Relaxed structures: P-3m1 PdTe2(0001) on Fm-3m Cu(100)

7 cells of PdTe2(0001) on 16 of Cu(100), with [1-100] along [010]; the film is strained by +1.6% and +0.6% in the plane and −1.3% along its normal. The learned potential PET-MAD placed the film on the substrate, for up to three pairs of terminations. DFT then relaxed up to 6 Å on each side of the interface, with the rest of the substrate held and the rest of the film rigid, and the same atoms of each slab alone.

The interface (112 Cu, 21 Pd and 42 Te atoms), relaxed in r2SCAN+rVV10:
175
Lattice="-5.0479 5.0479 0 -12.6197 -7.5718 0 0 0 40.32" pbc="T T F"
Cu -12.62 -5.049 7.376
Cu -10.096 -5.049 7.376
Cu -15.143 -2.525 7.376
Cu -12.62 -2.525 7.376
Cu -10.096 -2.525 7.376
Cu -7.572 -2.525 7.376
Cu -5.048 -2.525 7.376
Cu -12.62 -0.001 7.376
Cu -10.096 -0.001 7.376
Cu -7.572 -0.001 7.376
Cu -5.048 -0.001 7.376
Cu -2.524 -0.001 7.376
Cu -7.572 2.523 7.376
Cu -5.048 2.523 7.376
Cu -2.524 2.523 7.376
Cu -5.048 5.047 7.376
Cu -11.358 -6.311 9.094
Cu -13.882 -3.787 9.094
Cu -11.358 -3.787 9.094
Cu -8.834 -3.787 9.094
Cu -13.882 -1.263 9.094
Cu -11.358 -1.263 9.094
Cu -8.834 -1.263 9.094
Cu -6.311 -1.263 9.094
Cu -3.787 -1.263 9.094
Cu -11.358 1.261 9.094
Cu -8.834 1.261 9.094
Cu -6.311 1.261 9.094
Cu -3.787 1.261 9.094
Cu -1.263 1.261 9.094
Cu -6.311 3.784 9.094
Cu -3.787 3.784 9.094
Cu -12.619 -5.047 10.872
Cu -10.095 -5.047 10.872
Cu -15.143 -2.523 10.872
Cu -12.619 -2.523 10.872
Cu -10.095 -2.523 10.872
Cu -7.571 -2.523 10.872
Cu -5.047 -2.523 10.872
Cu -12.619 0.001 10.872
Cu -10.095 0.001 10.872
Cu -7.571 0.001 10.872
Cu -5.047 0.001 10.872
Cu -2.523 0.001 10.872
Cu 0.001 0.001 10.872
Cu -7.571 2.525 10.872
Cu -5.047 2.525 10.872
Cu -2.523 2.525 10.872
Cu -11.358 -6.31 12.626
Cu -13.882 -3.786 12.626
Cu -11.358 -3.786 12.626
Cu -8.834 -3.786 12.626
Cu -6.31 -3.786 12.626
Cu -13.882 -1.262 12.626
Cu -11.358 -1.262 12.626
Cu -8.834 -1.262 12.626
Cu -6.31 -1.262 12.626
Cu -3.786 -1.262 12.626
Cu -8.834 1.262 12.626
Cu -6.31 1.262 12.626
Cu -3.786 1.262 12.626
Cu -1.262 1.262 12.626
Cu -6.31 3.786 12.626
Cu -3.786 3.786 12.626
Cu -12.619 -7.569 14.386
Cu -12.611 -5.043 14.39
Cu -10.093 -5.04 14.392
Cu -15.146 -2.525 14.393
Cu -12.616 -2.522 14.397
Cu -10.086 -2.52 14.4
Cu -7.575 -2.52 14.402
Cu -5.049 -2.525 14.408
Cu -12.618 0.002 14.406
Cu -10.093 -0.001 14.407
Cu -7.574 -0.008 14.402
Cu -5.055 -0.003 14.395
Cu -2.523 0 14.396
Cu -7.574 2.522 14.4
Cu -5.055 2.515 14.391
Cu -2.527 2.521 14.385
Cu -13.874 -6.3 16.157
Cu -11.361 -6.303 16.16
Cu -13.883 -3.799 16.153
Cu -11.343 -3.782 16.182
Cu -8.85 -3.77 16.189
Cu -6.318 -3.78 16.174
Cu -13.893 -1.261 16.161
Cu -11.34 -1.284 16.177
Cu -8.826 -1.268 16.218
Cu -3.791 -1.25 16.166
Cu -6.327 -1.246 16.192
Cu -8.812 1.243 16.181
Cu -6.311 1.249 16.189
Cu -3.795 1.269 16.166
Cu -6.293 3.785 16.157
Cu -3.795 3.775 16.157
Cu -15.14 -2.526 17.836
Cu -12.619 -0.01 17.848
Cu -2.517 0.002 17.837
Cu -12.65 -5.08 17.881
Cu -12.655 -2.527 17.947
Cu -5.039 -2.526 17.851
Cu -10.118 0.017 17.947
Cu -7.572 2.565 17.948
Cu -5.012 2.56 17.9
Cu -12.612 -7.559 18.002
Cu -10.086 -5.074 18.02
Cu -10.131 -2.563 18.008
Cu -7.553 -2.548 18.016
Cu -7.542 0.028 18.02
Cu -5.02 -0.014 18.014
Cu -2.528 2.519 18.004
Te -11.699 -4.052 19.998
Te -8.9 -1.235 19.952
Te -6.103 1.556 19.976
Te -15.799 -3.076 20.166
Te -2.035 0.579 20.199
Te -4.937 -2.342 20.306
Te -12.864 -0.166 20.295
Pd -14.069 -4.715 21.537
Pd -5.442 3.908 21.545
Pd -10.121 -5.809 21.555
Pd -7.238 -2.918 21.59
Pd -11.177 -1.838 21.577
Pd -4.351 -0.037 21.562
Pd -8.313 1.021 21.583
Te -12.392 -6.343 22.9
Te -9.529 -3.489 22.91
Te -13.507 -2.483 22.919
Te -6.661 -0.627 22.912
Te -3.815 2.234 22.9
Te -7.675 3.33 22.929
Te -10.573 0.405 22.962
Te -11.819 -4.116 25.28
Te -15.786 -3.035 25.28
Te -4.969 -2.314 25.28
Te -8.935 -1.232 25.28
Te -12.901 -0.15 25.28
Te -2.084 0.571 25.28
Te -6.05 1.653 25.28
Pd -10.14 -5.793 26.623
Pd -14.106 -4.711 26.623
Pd -7.256 -2.908 26.623
Pd -11.222 -1.827 26.623
Pd -4.371 -0.024 26.623
Pd -8.337 1.058 26.623
Pd -5.453 3.942 26.623
Te -12.425 -6.387 27.966
Te -9.541 -3.503 27.966
Te -13.507 -2.421 27.966
Te -6.656 -0.618 27.966
Te -10.622 0.463 27.966
Te -3.772 2.266 27.966
Te -7.738 3.348 27.966
Te -11.842 -4.103 30.386
Te -15.808 -3.021 30.386
Te -4.991 -2.3 30.386
Te -8.957 -1.219 30.386
Te -12.923 -0.137 30.386
Te -2.106 0.584 30.386
Te -6.073 1.666 30.386
Pd -10.163 -5.779 31.706
Pd -14.129 -4.697 31.706
Pd -7.278 -2.894 31.706
Pd -11.244 -1.812 31.706
Pd -4.394 -0.01 31.706
Pd -8.36 1.072 31.706
Pd -5.475 3.957 31.706
Te -12.453 -6.373 33.047
Te -9.568 -3.489 33.047
Te -13.534 -2.407 33.047
Te -6.684 -0.605 33.047
Te -10.65 0.477 33.047
Te -3.799 2.28 33.047
Te -7.765 3.362 33.047

The strained slab of P-3m1 PdTe2(0001) alone (21 Pd and 42 Te atoms), relaxed in r2SCAN+rVV10:
63
Lattice="-5.0479 5.0479 0 -12.6197 -7.5718 0 0 0 25.92" pbc="T T F"
Te -11.793 -4.126 6.538
Te -15.76 -3.044 6.538
Te -4.943 -2.323 6.539
Te -8.909 -1.241 6.539
Te -12.876 -0.159 6.539
Te -2.058 0.562 6.538
Te -6.024 1.643 6.538
Pd -10.118 -5.803 7.876
Pd -14.084 -4.72 7.876
Pd -7.234 -2.917 7.876
Pd -11.201 -1.836 7.876
Pd -4.349 -0.032 7.875
Pd -8.315 1.049 7.875
Pd -5.431 3.933 7.876
Te -12.407 -6.396 9.193
Te -9.523 -3.511 9.194
Te -13.49 -2.43 9.194
Te -6.638 -0.627 9.193
Te -10.604 0.456 9.193
Te -3.754 2.258 9.194
Te -7.719 3.34 9.193
Te -11.815 -4.105 11.615
Te -15.781 -3.024 11.615
Te -4.964 -2.303 11.615
Te -8.93 -1.221 11.615
Te -12.896 -0.139 11.615
Te -2.079 0.582 11.615
Te -6.046 1.663 11.615
Pd -10.135 -5.782 12.958
Pd -14.102 -4.7 12.958
Pd -7.251 -2.897 12.958
Pd -11.217 -1.816 12.958
Pd -4.367 -0.013 12.958
Pd -8.333 1.069 12.958
Pd -5.448 3.953 12.958
Te -12.42 -6.376 14.301
Te -9.536 -3.492 14.301
Te -13.502 -2.41 14.301
Te -6.651 -0.607 14.301
Te -10.617 0.474 14.301
Te -3.767 2.277 14.301
Te -7.733 3.359 14.301
Te -11.837 -4.092 16.721
Te -15.803 -3.011 16.721
Te -4.986 -2.289 16.721
Te -8.952 -1.208 16.721
Te -12.918 -0.126 16.721
Te -2.102 0.595 16.721
Te -6.068 1.677 16.721
Pd -10.158 -5.768 18.041
Pd -14.124 -4.686 18.041
Pd -7.273 -2.883 18.041
Pd -11.24 -1.802 18.041
Pd -4.389 0.001 18.041
Pd -8.355 1.083 18.041
Pd -5.471 3.967 18.041
Te -12.448 -6.363 19.382
Te -9.563 -3.478 19.382
Te -13.53 -2.397 19.382
Te -6.679 -0.594 19.382
Te -10.645 0.488 19.382
Te -3.794 2.291 19.382
Te -7.761 3.373 19.382
